Relaxed crystal structures

NaTcO3 (Pm-3m), relaxed in r2SCAN:
{"group": "Pm-3m", "cell": {"a": 3.822}, "sites": [["Na", "1a", 0, 0, 0], ["Tc", "1b", 0.5, 0.5, 0.5], ["O", "3c", 0, 0.5, 0.5]]}

SrWO3 (Pm-3m), relaxed in r2SCAN:
{"group": "Pm-3m", "cell": {"a": 3.989}, "sites": [["Sr", "1a", 0, 0, 0], ["W", "1b", 0.5, 0.5, 0.5], ["O", "3c", 0, 0.5, 0.5]]}

SrWO3 (Pm-3m), relaxed in PBEsol:
{"group": "Pm-3m", "cell": {"a": 3.963}, "sites": [["Sr", "1a", 0, 0, 0], ["W", "1b", 0.5, 0.5, 0.5], ["O", "3c", 0, 0.5, 0.5]]}

TlWO3 (Pm-3m), relaxed in r2SCAN:
{"group": "Pm-3m", "cell": {"a": 3.985}, "sites": [["Tl", "1a", 0, 0, 0], ["W", "1b", 0.5, 0.5, 0.5], ["O", "3c", 0, 0.5, 0.5]]}

LiWO3 (Pm-3m), relaxed in r2SCAN:
{"group": "Pm-3m", "cell": {"a": 3.861}, "sites": [["Li", "1a", 0, 0, 0], ["W", "1b", 0.5, 0.5, 0.5], ["O", "3c", 0, 0.5, 0.5]]}

TlPbO3 (R3c), relaxed in r2SCAN:
{"group": "R3c", "cell": {"a": 5.87, "c": 15.266}, "sites": [["Tl", "6a", 0, 0, 0.28], ["Pb", "6a", 0, 0, 0.0004], ["O", "18b", 0.0398, 0.3793, 0.0584]]}

NaWO3 (Im-3), relaxed in r2SCAN:
{"group": "Im-3", "cell": {"a": 7.714}, "sites": [["Na", "2a", 0, 0, 0], ["Na", "6b", 0, 0.5, 0.5], ["W", "8c", 0.25, 0.25, 0.25], ["O", "24g", 0, 0.2289, 0.2695]]}

NaWO3 (Pm-3m), relaxed in PBEsol:
{"group": "Pm-3m", "cell": {"a": 3.875}, "sites": [["Na", "1a", 0, 0, 0], ["W", "1b", 0.5, 0.5, 0.5], ["O", "3c", 0, 0.5, 0.5]]}
